Relaxed structures from a DFT study of N on O's site in a stack of amorphous Al2O3 between Mo(110) electrodes with 6.2 more O per nm²

They can include metastable forms and reference structures, such as a clean host or a free molecule. Learned potentials proposed many of the starting structures, and made any amorphous part.

A periodic cell (Al66Mo80NO112), relaxed in r2SCAN:
259
Lattice="10.3305 0 0 -0.961 10.8722 0 -0.2995 -0.2662 28.168" pbc="T T T"
Mo 9.409 2.903 0.013
Mo 6.541 3.786 0.03
Mo 8.829 5.769 0.021
Mo 3.454 9.859 0.05
Mo 6.915 1.056 0.109
Mo 4.286 1.621 0.098
Mo 1.099 5.224 0.098
Mo 0.868 10.546 0.096
Mo 3.601 7.186 0.184
Mo -0.424 9.496 2.125
Mo 7.302 10.101 2.117
Mo 2.975 0.647 2.199
Mo 0.327 1.327 2.238
Mo 7.983 1.954 2.208
Mo 5.344 2.66 2.249
Mo 2.717 3.377 2.152
Mo 0.047 4.012 2.234
Mo 7.733 4.721 2.182
Mo 5.107 5.388 2.245
Mo 2.472 6.078 2.216
Mo -0.184 6.814 2.22
Mo 7.487 7.456 2.164
Mo 4.878 8.105 2.196
Mo 4.659 10.766 2.244
Mo 2.193 8.81 2.278
Mo 9.438 0.299 4.408
Mo 6.829 0.958 4.441
Mo 1.524 2.321 4.433
Mo 9.199 3.028 4.436
Mo 1.277 5.059 4.437
Mo 8.941 5.741 4.436
Mo 6.321 6.417 4.408
Mo 1.038 7.776 4.405
Mo 8.695 8.472 4.426
Mo 0.779 10.478 4.441
Mo 4.162 1.646 4.452
Mo 6.571 3.678 4.456
Mo 3.922 4.382 4.454
Mo 3.689 7.102 4.465
Mo 6.077 9.135 4.464
Mo 3.442 9.806 4.458
Mo 0.314 1.283 6.641
Mo 0.086 3.983 6.641
Mo 7.744 4.688 6.628
Mo -0.174 6.733 6.626
Mo -0.396 9.47 6.594
Mo 2.972 0.609 6.703
Mo 8.015 1.954 6.696
Mo 5.395 2.634 6.651
Mo 2.722 3.328 6.655
Mo 5.112 5.363 6.674
Mo 2.473 6.033 6.69
Mo 7.506 7.434 6.68
Mo 4.893 8.063 6.731
Mo 2.263 8.768 6.669
Mo 7.275 10.159 6.722
Mo 4.668 10.792 6.775
Mo 9.104 5.658 8.741
Mo 4.155 1.625 8.836
Mo 9.21 3.051 8.759
Mo 4.07 4.215 8.828
Mo 1.36 5.03 8.815
Mo 1.054 7.816 8.805
Mo 8.687 8.451 8.802
Mo 0.821 10.453 8.83
Mo 9.478 0.16 8.871
Mo 1.488 2.3 8.881
Mo 6.683 3.6 8.893
Mo 6.337 6.219 8.881
Mo 6.752 0.958 9.046
Mo 6.025 8.95 8.999
Mo 3.492 9.669 8.958
Mo 3.646 7.106 9.055
N -0.569 7.203 9.882
O 2.568 1.052 10.164
O 2.335 3.811 10.2
O 4.629 5.716 10.236
O 1.828 6.54 10.231
O 7.192 7.712 10.162
O 4.962 0.369 10.256
O -0.046 2.243 10.323
O 6.903 10.51 10.273
O 4.5 8.521 10.535
O 6.588 4.351 10.94
Al 0.242 6.787 11.489
Al 3.676 0.456 11.601
O 7.195 1.616 11.692
Al 2.717 3.361 11.829
Al 5.298 5.232 11.848
Al 7.59 7.363 11.86
Al 8.096 0.162 12.001
O 3.974 2.154 12.126
Al -0.086 2.271 12.077
Al 7.329 3.25 12.089
O 8.91 6.279 12.192
O 0.48 8.377 12.218
O 9.842 0.562 12.325
O 5.905 6.859 12.354
Al 4.6 8.207 12.414
O 8.064 9.004 12.384
O 9.026 3.492 12.539
O 1.29 10.621 12.467
O 3.653 4.706 12.607
Al -0.406 9.935 12.573
O 3.681 10.002 12.639
O 0.876 5.603 12.69
O 3.043 7.415 12.748
O 1.405 2.839 12.903
Al 2.038 8.98 12.904
O 6.04 3.921 13.311
Al 9.563 5.006 13.389
Al 2.477 5.87 13.393
Al 4.685 2.701 13.648
O 6.565 10.596 13.675
Al 7.775 9.387 14.119
Al 4.764 10.509 14.119
O 5.034 8.642 14.176
O 5.594 1.414 14.318
O 8.137 5.411 14.446
O -0.82 9.726 14.37
O 1.745 8.725 14.602
Al 1.736 3.291 14.761
O 0.074 4.165 14.821
O 3.381 2.563 14.86
Al 6.751 4.39 14.934
O 2.252 5.163 15.014
O 7.404 7.989 15.065
O 7.98 3.104 15.434
O -0.193 7.012 15.435
Al 0.171 8.781 15.518
Al 8.399 6.647 15.618
O 3.691 10.545 15.612
O 5.874 5.901 15.67
Al 5.613 7.759 15.654
Al 2.845 9.086 15.931
Al 4.681 1.551 15.977
O 5.555 3.432 16.109
Al 0.799 5.636 16.108
O 0.961 2.376 16.218
Al 9.6 3.231 16.252
O 3.902 7.759 16.37
Al 7.111 2.684 16.924
O 1.374 9.333 16.863
O 6.332 9.157 17.012
O 9.206 9.161 17.034
O 6.168 1.181 17.094
O -0.444 4.772 17.164
Al 5.572 5.001 17.247
O 8.087 6.702 17.338
O 1.71 6.451 17.444
O 3.475 1.432 17.473
O 8.769 2.176 17.59
Al 1.737 1.76 17.668
Al 7.768 8.393 17.709
O 7.12 4.282 17.816
Al 3.564 6.733 17.778
O 3.854 4.857 17.919
Al 5.688 10.546 17.895
Al 0.193 9.628 18.049
O 5.421 6.674 18.133
Al 8.68 5.295 18.503
O 1.162 0.38 18.642
O 4.18 9.948 18.571
Al 4.161 0.531 18.844
O 1.668 3.027 18.929
Al 1.135 6.872 19.082
O 7.56 0.348 19.293
Al 8.473 1.968 19.32
Al 2.959 4.198 19.255
O 2.949 7.614 19.276
O -0.528 6.455 19.48
O 7.557 8.244 19.506
O 0.329 8.655 19.497
Al 6.265 6.892 19.648
O 9.263 3.839 19.712
O 7.464 5.693 19.927
O 2.204 10.384 19.911
O 5.118 1.376 19.977
O 2.034 5.516 20.042
Al 3.399 9.123 20.146
Al 0.429 3.068 20.191
O 9.94 1.458 20.325
O 7.161 2.765 20.281
Al 9.158 7.93 20.409
Al 0.551 10.651 20.466
O 3.797 3.531 20.654
Al 6.483 0.407 20.793
O 4.911 6.648 20.761
Al 7.744 4.318 20.937
Al 5.456 2.819 21.039
Al 3.145 6.564 20.989
O 4.77 9.649 21.148
O -0.888 9.805 21.298
O 2.597 8.112 21.686
Al 9.504 0.491 21.837
O 1.946 0.754 21.836
O 1.104 3.536 21.797
O 6.108 4.396 21.868
O 6.916 10.582 21.936
O 6.039 1.54 22.206
Al 2.887 3.793 22.215
O 9.07 7.53 22.194
O 8.872 4.707 22.287
O 3.439 5.486 22.427
Al 5.315 5.917 22.423
O 8.921 2.109 22.466
Al 5.88 9.195 22.457
O 6.275 7.486 22.664
Al -0.361 3.462 22.83
Al -1.004 9.144 23.147
Al 2.977 0.86 23.204
Al 7.381 1.918 23.23
O 3.652 2.55 23.206
Al 8.922 6.133 23.288
Al 2.204 8.531 23.349
O -0.152 0.111 23.497
O 2.835 10.163 23.663
O 0.506 8.56 23.881
O 5.343 9.206 24.162
O 7.116 3.289 24.305
O 0.036 5.769 24.278
O 5.156 5.902 24.319
O 7.916 8.967 24.334
O 0.144 3.01 24.411
O 7.607 6.123 24.437
Al 6.592 7.668 24.55
O 7.371 0.826 24.609
O 2.51 7.284 24.598
Al 0.471 1.248 24.746
O 2.199 1.288 24.757
O 2.565 4.301 24.849
Al 4.132 10.256 24.946
Al 6.457 4.783 25.043
Al 3.495 5.841 25.028
Al 3.538 2.645 25.147
Al 0.695 7.243 25.205
Al 7.527 10.49 25.235
O 4.841 1.119 25.294
Al 0.828 4.434 25.35
Al 6.296 2.135 25.48
O 5.113 3.557 25.685
O 9.896 0.418 25.997
O 1.195 5.945 26.449
O 6.588 7.7 26.446
O -0.366 8.051 26.461
O 4.137 9.419 26.487
O 4.065 5.854 26.746
O 0.37 3.448 26.847
O 7.035 4.947 26.799
O 7.294 2.273 26.942
O 2.991 2.603 26.947
O 6.767 10.37 26.9
Mo 8.386 7.876 27.877
Mo 5.884 6.312 27.956
Mo 5.687 8.887 27.97
Mo 9.391 0.212 28.069
Mo 3.842 4.19 28.129
Mo 1.347 2.127 28.165
Mo 0.703 7.483 28.16

A periodic cell (Al66Mo80NO112), relaxed in r2SCAN:
259
Lattice="10.3305 0 0 -0.961 10.8722 0 -0.2995 -0.2662 28.168" pbc="T T T"
Mo 1.627 2.449 0.019
Mo 9.389 2.971 0.029
Mo 6.515 3.823 0.015
Mo 4.103 4.518 -0.001
Mo 8.811 5.822 0.039
Mo 0.988 7.804 0
Mo 6.902 1.119 0.12
Mo 4.269 1.678 0.117
Mo 1.075 5.272 0.11
Mo 3.44 9.935 0.068
Mo 0.841 10.613 0.102
Mo 3.592 7.245 0.189
Mo -0.437 9.567 2.135
Mo 7.283 10.175 2.138
Mo 2.958 0.718 2.223
Mo 7.96 2.023 2.224
Mo 2.693 3.441 2.186
Mo 7.706 4.791 2.196
Mo 2.442 6.144 2.228
Mo -0.209 6.884 2.234
Mo 7.467 7.523 2.178
Mo 4.853 8.172 2.204
Mo 0.308 1.399 2.257
Mo 5.334 2.725 2.261
Mo 0.018 4.084 2.258
Mo 5.084 5.447 2.256
Mo 2.17 8.88 2.281
Mo 4.639 10.827 2.258
Mo 9.419 0.375 4.424
Mo 6.304 6.492 4.417
Mo 1.011 7.863 4.424
Mo 8.683 8.553 4.44
Mo 6.821 1.047 4.476
Mo 4.16 1.719 4.471
Mo 1.504 2.411 4.454
Mo 9.179 3.116 4.463
Mo 6.556 3.748 4.473
Mo 3.902 4.444 4.451
Mo 1.244 5.157 4.458
Mo 8.931 5.82 4.474
Mo 3.652 7.174 4.466
Mo 6.062 9.215 4.467
Mo 3.44 9.882 4.471
Mo 0.769 10.563 4.461
Mo 5.072 5.423 6.637
Mo 7.499 7.548 6.631
Mo -0.439 9.58 6.625
Mo 2.978 0.679 6.72
Mo 0.296 1.412 6.669
Mo 7.998 2.035 6.726
Mo 5.385 2.688 6.691
Mo 2.699 3.408 6.652
Mo 0.034 4.113 6.703
Mo 7.705 4.798 6.692
Mo 2.443 6.124 6.67
Mo -0.215 6.863 6.715
Mo 4.871 8.13 6.709
Mo 2.223 8.833 6.721
Mo 7.248 10.239 6.744
Mo 5.636 -0.061 6.8
Mo 8.83 6.02 8.807
Mo 6.112 6.239 8.795
Mo 0.983 7.98 8.818
Mo 9.68 0.515 8.881
Mo 4.213 1.624 8.866
Mo 1.586 2.371 8.907
Mo 9.239 3.332 8.913
Mo 6.629 3.593 8.93
Mo 3.949 4.262 8.866
Mo 1.319 5.109 8.858
Mo 8.743 8.773 8.906
Mo 0.907 10.537 8.879
Mo 6.037 8.807 8.953
Mo 3.548 9.704 8.979
Mo 3.566 7.095 9.068
Mo 6.882 1.115 9.161
N -0.35 4.975 10.027
O 7.491 7.39 10.056
O 7.166 10.3 10.134
O 2.631 1.125 10.219
O 1.739 6.673 10.232
O 5.02 0.353 10.277
O -0.027 2.155 10.292
O 2.328 3.85 10.26
O 4.585 5.698 10.274
O 4.543 8.497 10.543
O 6.522 4.194 10.962
Al 0.218 6.496 11.354
O 7.296 1.457 11.464
Al 3.707 0.365 11.612
Al 2.734 3.237 11.835
Al 5.284 5.142 11.85
Al 7.589 7.237 11.832
Al 8.171 -0.036 11.882
Al -0.08 2.161 12.066
Al 7.309 3.078 12.065
O 0.434 8.185 12.086
O 3.999 2.053 12.177
O 8.914 6.195 12.175
O 9.88 0.435 12.253
O 5.915 6.78 12.315
O 8.012 8.906 12.312
Al 4.608 8.142 12.405
O 1.29 10.452 12.366
Al -0.401 9.776 12.472
O 8.996 3.342 12.556
O 3.671 4.587 12.647
O 3.683 9.912 12.631
O 0.885 5.481 12.694
O 3.067 7.301 12.723
Al 1.998 8.809 12.811
O 1.407 2.722 12.901
O 6.071 3.808 13.315
Al 9.561 4.893 13.368
Al 2.475 5.768 13.392
O 6.569 10.528 13.575
Al 4.682 2.652 13.689
Al 7.759 9.305 14.066
Al 4.771 10.441 14.084
O 5.058 8.573 14.161
O 5.614 1.345 14.309
O -0.826 9.603 14.279
O 8.146 5.341 14.425
O 1.727 8.628 14.533
Al 1.728 3.205 14.764
O 0.068 4.074 14.809
O 3.373 2.471 14.881
Al 6.768 4.314 14.924
O 2.249 5.076 15.021
O 7.409 7.93 15.053
O 7.984 3.032 15.435
O -0.19 6.94 15.427
Al 0.161 8.713 15.477
Al 8.403 6.58 15.598
O 3.69 10.469 15.579
O 5.886 5.839 15.651
Al 5.618 7.697 15.654
Al 2.832 9.009 15.859
Al 4.68 1.457 15.973
O 5.555 3.371 16.092
Al 0.802 5.572 16.105
O 0.955 2.305 16.221
Al 9.599 3.162 16.253
O 3.896 7.7 16.344
O 1.373 9.287 16.801
Al 7.106 2.621 16.923
O 6.338 9.108 17.008
O 9.218 9.121 16.994
O 6.165 1.114 17.091
O -0.442 4.709 17.157
Al 5.57 4.947 17.229
O 8.098 6.65 17.322
O 1.711 6.399 17.435
O 3.478 1.367 17.47
O 8.765 2.122 17.595
Al 1.744 1.708 17.665
Al 7.789 8.348 17.682
O 7.117 4.227 17.802
Al 3.562 6.693 17.77
O 3.858 4.812 17.908
Al 5.699 10.492 17.909
Al 0.215 9.572 18.023
O 5.422 6.631 18.108
Al 8.676 5.24 18.492
O 1.15 0.329 18.619
O 4.191 9.907 18.595
Al 4.167 0.487 18.849
O 1.679 2.978 18.929
Al 1.122 6.821 19.069
Al 2.966 4.16 19.248
O 7.564 0.321 19.302
Al 8.483 1.94 19.328
O 2.955 7.578 19.27
O 0.323 8.553 19.434
O -0.53 6.367 19.493
O 7.574 8.201 19.481
Al 6.267 6.858 19.624
O 9.259 3.784 19.709
O 7.453 5.646 19.905
O 2.173 10.345 19.894
O 5.11 1.35 19.981
O 2.042 5.478 20.03
Al 0.442 3.054 20.194
Al 3.385 9.094 20.157
O -0.352 1.425 20.331
O 7.16 2.732 20.289
Al 9.173 7.876 20.383
Al 1.498 -0.139 20.459
O 3.8 3.508 20.655
Al 6.481 0.391 20.797
O 4.924 6.635 20.753
Al 7.739 4.293 20.941
Al 5.453 2.798 21.043
Al 3.152 6.543 20.968
O 4.753 9.644 21.165
O -0.846 9.808 21.282
O 2.602 8.092 21.68
Al 9.501 0.48 21.841
O 1.995 0.807 21.823
O 1.102 3.537 21.798
O 6.106 4.38 21.867
O 6.923 10.561 21.932
O 6.037 1.524 22.215
Al 2.89 3.788 22.212
O 9.064 7.526 22.18
O 8.869 4.705 22.286
O 3.44 5.478 22.413
Al 5.311 5.907 22.426
O 8.918 2.107 22.455
Al 5.871 9.193 22.466
O 6.257 7.484 22.682
Al -0.361 3.459 22.832
Al -0.995 9.145 23.128
Al 2.998 0.877 23.215
Al 7.378 1.934 23.231
O 3.664 2.573 23.228
Al 8.917 6.134 23.287
Al 2.206 8.529 23.34
O -0.124 0.117 23.483
O 2.833 10.163 23.665
O 0.507 8.558 23.869
O 5.352 9.227 24.178
O 7.104 3.306 24.305
O 0.029 5.779 24.284
O 5.144 5.885 24.322
O 7.924 8.982 24.328
O 0.146 3.014 24.416
O 7.604 6.136 24.443
O 7.392 0.851 24.613
O 2.51 7.293 24.6
Al 6.602 7.689 24.558
Al 0.48 1.249 24.747
O 2.209 1.299 24.766
O 2.563 4.317 24.87
Al 3.491 5.855 25.046
Al 4.124 10.262 24.956
Al 6.451 4.798 25.057
Al 3.54 2.665 25.167
Al 0.688 7.259 25.209
Al 7.526 10.499 25.245
O 4.848 1.131 25.286
Al 0.822 4.45 25.358
Al 6.303 2.143 25.485
O 5.126 3.565 25.728
O 9.907 0.418 25.999
O 1.189 5.973 26.457
O 6.582 7.745 26.451
O -0.37 8.084 26.461
O 4.125 9.438 26.503
O 7.023 4.996 26.812
O 4.059 5.891 26.762
O 7.3 2.316 26.946
O 0.344 3.489 26.859
O 6.757 10.415 26.91
O 2.973 2.644 26.963
Mo 8.377 7.932 27.886
Mo 5.876 6.371 27.97
Mo 5.677 8.938 27.981
Mo 9.373 0.268 28.079

A periodic cell (Al66Mo80NO112), relaxed in r2SCAN:
259
Lattice="10.3305 0 0 -0.961 10.8722 0 -0.2995 -0.2662 28.168" pbc="T T T"
Mo 1.641 2.389 0.003
Mo 9.404 2.914 0.02
Mo 6.533 3.78 0.021
Mo 8.822 5.77 0.025
Mo 6.911 1.059 0.108
Mo 4.28 1.617 0.099
Mo 1.091 5.223 0.102
Mo 3.442 9.862 0.056
Mo 0.854 10.55 0.088
Mo 3.605 7.186 0.178
Mo -0.424 9.497 2.134
Mo 7.294 10.1 2.118
Mo 2.971 0.645 2.208
Mo 0.318 1.325 2.245
Mo 7.974 1.95 2.206
Mo 2.71 3.369 2.16
Mo 0.03 4.01 2.24
Mo 7.723 4.724 2.186
Mo 5.096 5.382 2.248
Mo 2.458 6.073 2.219
Mo -0.196 6.814 2.228
Mo 7.48 7.455 2.165
Mo 4.868 8.099 2.198
Mo 4.654 10.762 2.247
Mo 5.34 2.661 2.253
Mo 2.188 8.809 2.268
Mo 9.423 0.298 4.414
Mo 6.821 0.954 4.448
Mo 1.514 2.322 4.434
Mo 1.27 5.063 4.435
Mo 8.937 5.741 4.447
Mo 6.319 6.414 4.418
Mo 1.027 7.763 4.426
Mo 8.684 8.468 4.427
Mo 0.782 10.465 4.434
Mo 4.159 1.639 4.458
Mo 9.186 3.039 4.451
Mo 6.561 3.665 4.457
Mo 3.903 4.377 4.458
Mo 3.673 7.099 4.467
Mo 6.079 9.13 4.461
Mo 3.441 9.804 4.464
Mo 0.321 1.263 6.612
Mo 2.699 3.336 6.647
Mo 5.083 5.352 6.641
Mo -0.191 6.756 6.649
Mo -0.409 9.479 6.59
Mo 2.971 0.605 6.706
Mo 7.98 1.939 6.719
Mo 5.368 2.631 6.662
Mo 0.053 4.006 6.656
Mo 7.734 4.721 6.677
Mo 2.444 6.02 6.71
Mo 7.53 7.442 6.66
Mo 4.869 8.06 6.701
Mo 2.247 8.755 6.706
Mo 7.265 10.131 6.748
Mo 4.662 10.752 6.772
Mo 9.27 2.933 8.715
Mo 4.188 1.595 8.835
Mo 1.237 5.091 8.849
Mo 6.086 6.269 8.809
Mo 0.982 7.839 8.79
Mo 8.83 8.411 8.84
Mo 9.573 0.213 8.885
Mo 1.528 2.323 8.89
Mo 6.54 3.587 8.903
Mo 3.95 4.231 8.887
Mo 8.946 5.651 8.886
Mo 0.836 10.444 8.861
Mo 6.068 8.843 8.992
Mo 3.553 9.683 8.954
Mo 6.827 0.972 9.141
Mo 3.615 7.101 9.067
N 8.269 4.108 9.957
O 7.366 7.5 10.087
O 2.598 1.055 10.157
O 2.263 3.815 10.225
O 6.976 10.342 10.216
O 4.986 0.359 10.276
O -0.019 2.058 10.309
O 4.581 5.739 10.267
O 1.752 6.608 10.261
O 4.53 8.521 10.55
O 6.053 3.944 10.993
O 7.372 1.573 11.342
Al 0.255 6.718 11.4
Al 7.6 3.284 11.499
Al 3.672 0.433 11.608
Al 2.675 3.313 11.844
Al 7.56 7.276 11.842
Al 8.119 0.089 11.91
Al 5.196 5.144 11.953
O 8.915 6.186 11.973
Al -0.073 2.169 12.083
O 3.935 2.12 12.153
O 0.447 8.302 12.163
O 9.838 0.467 12.305
O 5.889 6.811 12.321
Al 4.601 8.181 12.416
O 8.041 8.909 12.359
O 1.262 10.556 12.409
O 9.041 3.391 12.541
Al -0.419 9.856 12.543
O 3.506 4.708 12.571
O 3.658 9.988 12.64
O 0.829 5.589 12.685
O 3.034 7.397 12.747
O 1.38 2.773 12.918
Al 2.018 8.937 12.871
Al 9.553 4.934 13.347
O 5.817 4.094 13.421
Al 2.418 5.865 13.399
Al 4.696 2.718 13.642
O 6.541 10.589 13.565
Al 7.742 9.369 14.073
Al 4.75 10.516 14.093
O 5.05 8.64 14.165
O 5.616 1.426 14.301
O 8.13 5.457 14.338
O -0.846 9.687 14.333
O 1.717 8.715 14.576
Al 1.73 3.277 14.773
O 0.056 4.142 14.807
O 3.381 2.557 14.862
Al 6.727 4.42 14.89
O 2.223 5.164 15.024
O 7.401 8.005 15.071
O -0.212 7.008 15.437
O 7.962 3.178 15.454
Al 0.145 8.775 15.511
Al 8.373 6.632 15.595
O 3.681 10.551 15.585
O 5.933 5.929 15.711
Al 5.617 7.776 15.671
Al 2.831 9.091 15.899
Al 4.686 1.573 15.971
Al 0.788 5.647 16.116
O 0.955 2.376 16.227
O 5.542 3.439 16.157
Al 9.591 3.239 16.252
O 3.895 7.77 16.359
O 1.366 9.342 16.839
Al 7.096 2.712 16.932
O 6.33 9.159 17.01
O 9.204 9.174 17.025
O 6.178 1.18 17.081
O -0.441 4.774 17.166
Al 5.582 5.006 17.262
O 8.1 6.703 17.33
O 1.707 6.467 17.445
O 3.479 1.434 17.473
O 8.761 2.184 17.584
Al 1.742 1.764 17.671
Al 7.773 8.393 17.698
Al 3.565 6.747 17.777
O 7.12 4.29 17.862
O 3.854 4.879 17.926
Al 5.695 10.554 17.892
Al 0.196 9.636 18.038
O 5.419 6.694 18.142
Al 8.68 5.302 18.505
O 1.166 0.384 18.642
O 4.189 9.955 18.575
Al 4.168 0.538 18.841
O 1.674 3.033 18.932
Al 1.139 6.882 19.084
O 7.564 0.355 19.293
Al 8.475 1.975 19.315
Al 2.962 4.208 19.256
O 2.95 7.623 19.28
O -0.524 6.464 19.482
O 7.563 8.255 19.498
O 0.33 8.667 19.491
O 9.267 3.849 19.714
Al 6.268 6.906 19.652
O 7.473 5.715 19.947
O 2.21 10.393 19.911
O 5.125 1.386 19.973
O 2.035 5.523 20.047
Al 3.405 9.132 20.143
Al 0.432 3.075 20.191
O 9.943 1.465 20.324
O 7.172 2.765 20.296
Al 9.159 7.937 20.406
Al 0.555 10.653 20.462
O 3.802 3.538 20.655
Al 6.487 0.415 20.791
O 4.913 6.657 20.767
Al 7.75 4.326 20.938
Al 5.462 2.826 21.038
Al 3.147 6.571 20.992
O 4.772 9.657 21.152
O -0.885 9.808 21.299
O 2.598 8.118 21.691
Al 9.51 0.495 21.836
O 1.946 0.752 21.839
O 1.108 3.538 21.799
O 6.111 4.402 21.87
O 6.918 10.59 21.94
O 6.035 1.543 22.21
Al 2.892 3.796 22.214
O 9.072 7.534 22.196
O 8.877 4.709 22.292
O 3.44 5.49 22.432
Al 5.317 5.923 22.424
O 8.929 2.109 22.471
Al 5.88 9.205 22.462
O 6.273 7.494 22.672
Al -0.356 3.462 22.831
Al -1.002 9.147 23.146
Al 2.975 0.862 23.207
Al 7.384 1.919 23.225
O 3.649 2.554 23.215
Al 8.926 6.137 23.29
Al 2.205 8.535 23.353
O -0.151 0.112 23.502
O 2.835 10.166 23.672
O 0.507 8.563 23.886
O 5.348 9.216 24.171
O 7.116 3.292 24.303
O 0.037 5.774 24.287
O 5.159 5.902 24.322
O 7.92 8.968 24.341
O 0.147 3.013 24.415
O 7.61 6.126 24.441
O 7.375 0.832 24.609
O 2.512 7.287 24.606
Al 6.596 7.672 24.551
Al 0.47 1.249 24.749
O 2.2 1.288 24.764
O 2.566 4.304 24.863
Al 6.46 4.785 25.042
Al 3.498 5.842 25.028
Al 4.13 10.255 24.955
Al 3.537 2.646 25.154
Al 0.696 7.248 25.21
Al 7.528 10.493 25.235
O 4.843 1.117 25.311
Al 0.828 4.436 25.355
Al 6.3 2.135 25.475
O 5.119 3.555 25.694
O 9.896 0.421 26.003
O 6.585 7.701 26.45
O 1.193 5.95 26.46
O -0.357 8.064 26.47
O 4.135 9.415 26.496
O 4.066 5.846 26.75
O 7.035 4.948 26.801
O 7.294 2.271 26.942
O 0.368 3.446 26.852
O 6.764 10.37 26.903
O 2.985 2.604 26.955
Mo 8.383 7.88 27.881
Mo 5.885 6.314 27.959
Mo 5.685 8.885 27.974
Mo 9.384 0.211 28.075
Mo 3.831 4.191 28.143
Mo 0.7 7.479 28.165
